Relaxed structures from a DFT study of Ir(EtCp)(cod) adsorbed on Ir(111) precovered with 0.6 (EtCp) per nm²

They can include metastable forms and reference structures, such as a clean host or a free molecule. Learned potentials proposed many of the starting structures, and made any amorphous part.

A slab (C22H30Ir151), relaxed in rev-vdW-DF2 with the first 100 atoms held:
203
Lattice="13.643 0 0 -6.8215 11.8152 0 0 0 35" pbc="T T F"
Ir 1.364 0.788 6
Ir 4.093 0.788 6
Ir 6.821 0.788 6
Ir 9.55 0.788 6
Ir 12.279 0.788 6
Ir 0 3.151 6
Ir 2.729 3.151 6
Ir 5.457 3.151 6
Ir 8.186 3.151 6
Ir 10.914 3.151 6
Ir -1.364 5.514 6
Ir 1.364 5.514 6
Ir 4.093 5.514 6
Ir 6.822 5.514 6
Ir 9.55 5.514 6
Ir -2.729 7.877 6
Ir 0 7.877 6
Ir 2.729 7.877 6
Ir 5.457 7.877 6
Ir 8.186 7.877 6
Ir -4.093 10.24 6
Ir -1.364 10.24 6
Ir 1.364 10.24 6
Ir 4.093 10.24 6
Ir 6.822 10.24 6
Ir 0 0 8.228
Ir 2.729 0 8.228
Ir 5.457 0 8.228
Ir 8.186 0 8.228
Ir 10.914 0 8.228
Ir -1.364 2.363 8.228
Ir 1.364 2.363 8.228
Ir 4.093 2.363 8.228
Ir 6.822 2.363 8.228
Ir 9.55 2.363 8.228
Ir -2.729 4.726 8.228
Ir 0 4.726 8.228
Ir 2.729 4.726 8.228
Ir 5.457 4.726 8.228
Ir 8.186 4.726 8.228
Ir -4.093 7.089 8.228
Ir -1.364 7.089 8.228
Ir 1.364 7.089 8.228
Ir 4.093 7.089 8.228
Ir 6.821 7.089 8.228
Ir -5.457 9.452 8.228
Ir -2.729 9.452 8.228
Ir 0 9.452 8.228
Ir 2.729 9.452 8.228
Ir 5.457 9.452 8.228
Ir 0 1.575 10.456
Ir 2.729 1.575 10.456
Ir 5.457 1.575 10.456
Ir 8.186 1.575 10.456
Ir 10.914 1.575 10.456
Ir -1.364 3.938 10.456
Ir 1.364 3.938 10.456
Ir 4.093 3.938 10.456
Ir 6.822 3.938 10.456
Ir 9.55 3.938 10.456
Ir -2.729 6.301 10.456
Ir 0 6.301 10.456
Ir 2.729 6.301 10.456
Ir 5.457 6.301 10.456
Ir 8.186 6.301 10.456
Ir -4.093 8.665 10.456
Ir -1.364 8.665 10.456
Ir 1.364 8.665 10.456
Ir 4.093 8.665 10.456
Ir 6.821 8.665 10.456
Ir -5.457 11.027 10.456
Ir -2.729 11.027 10.456
Ir 0 11.027 10.456
Ir 2.729 11.027 10.456
Ir 5.457 11.027 10.456
Ir 1.364 0.788 12.684
Ir 4.093 0.788 12.684
Ir 6.821 0.788 12.684
Ir 9.55 0.788 12.684
Ir 12.279 0.788 12.684
Ir 0 3.151 12.684
Ir 2.729 3.151 12.684
Ir 5.457 3.151 12.684
Ir 8.186 3.151 12.684
Ir 10.914 3.151 12.684
Ir -1.364 5.514 12.684
Ir 1.364 5.514 12.684
Ir 4.093 5.514 12.684
Ir 6.822 5.514 12.684
Ir 9.55 5.514 12.684
Ir -2.729 7.877 12.684
Ir 0 7.877 12.684
Ir 2.729 7.877 12.684
Ir 5.457 7.877 12.684
Ir 8.186 7.877 12.684
Ir -4.093 10.24 12.684
Ir -1.364 10.24 12.684
Ir 1.364 10.24 12.684
Ir 4.093 10.24 12.684
Ir 6.822 10.24 12.684
Ir -0.002 0.002 14.894
Ir 2.733 0 14.897
Ir 5.466 0.001 14.896
Ir 8.19 0.013 14.91
Ir 10.915 0.022 14.924
Ir 1.364 2.362 14.898
Ir 4.1 2.359 14.895
Ir 6.834 2.364 14.913
Ir 9.555 2.364 14.927
Ir 12.262 2.357 14.914
Ir -0.008 4.722 14.905
Ir 2.733 4.727 14.89
Ir 5.459 4.736 14.921
Ir 8.201 4.72 14.925
Ir 10.903 4.711 14.915
Ir -1.367 7.086 14.898
Ir 1.368 7.09 14.896
Ir 4.102 7.087 14.903
Ir 6.816 7.08 14.916
Ir 9.552 7.081 14.898
Ir -5.454 9.45 14.894
Ir -2.727 9.451 14.901
Ir 0.001 9.455 14.897
Ir 2.724 9.458 14.895
Ir 5.46 9.452 14.895
Ir 0.029 1.565 17.073
Ir 2.729 1.573 17.09
Ir 5.445 1.568 17.084
Ir 1.365 3.934 17.079
Ir 4.084 3.918 17.075
Ir 6.798 3.947 17.064
Ir -1.324 3.957 17.06
Ir -2.725 6.332 17.08
Ir -0.001 6.305 17.084
Ir 2.705 6.299 17.07
Ir 8.195 6.324 17.084
Ir -4.091 8.668 17.086
Ir -1.364 8.666 17.087
Ir 1.357 8.661 17.085
Ir 4.09 8.682 17.061
Ir 6.831 8.676 17.083
Ir -5.447 11.025 17.081
Ir -2.728 11.027 17.083
Ir -0.014 11.013 17.086
Ir 2.722 10.984 17.063
Ir 5.484 11.011 17.075
Ir 8.168 1.549 17.165
Ir 5.443 6.312 17.177
Ir 10.943 1.534 17.305
Ir 9.547 3.961 17.267
C 8.725 1.838 19.202
C 10.114 1.272 19.344
C 11.053 2.367 19.329
C 8.898 3.32 19.266
C 10.296 3.647 19.308
C 5.093 6.474 19.525
H 5.459 11.188 19.482
H 2.828 6.753 19.598
H 5.443 7.51 19.571
H 2.909 10.987 19.597
H 5.75 2.403 19.743
H 8.118 3.959 19.671
H 10.704 4.562 19.738
H 7.956 1.393 19.85
H 12.056 2.312 19.755
C 3.693 6.109 19.775
C 3.641 4.732 20.149
C 5.854 5.369 20.114
C 3.46 11.799 20.117
H 6.939 5.353 20.175
H 2.733 4.148 20.274
C 4.976 4.258 20.357
C 4.882 11.353 20.416
H 3.462 1.854 20.505
C 5.382 2.858 20.689
H 12.255 0.281 21.012
H 4.881 10.399 20.965
H 9.738 0.134 21.073
C 4.262 1.988 21.25
H 6.249 2.881 21.373
H 4.642 0.987 21.5
Ir 4.602 6.017 21.808
H 2.693 7.915 22.122
H 3.825 2.432 22.158
H 6.977 6.864 22.76
C 3.397 7.443 22.82
H 2.14 5.69 22.87
H 4.467 9.274 22.97
H 6.429 4.553 23.162
C 3.056 6.129 23.281
C 6.016 6.675 23.253
C 5.689 5.297 23.486
C 4.22 8.428 23.63
C 5.527 7.804 24.158
H 6.305 8.579 24.218
H 4.557 3.751 24.404
H 3.619 8.85 24.459
C 4.779 4.813 24.596
C 3.458 5.605 24.656
H 2.659 4.956 25.045
H 5.396 7.428 25.184
H 3.539 6.445 25.362
H 5.302 4.847 25.571
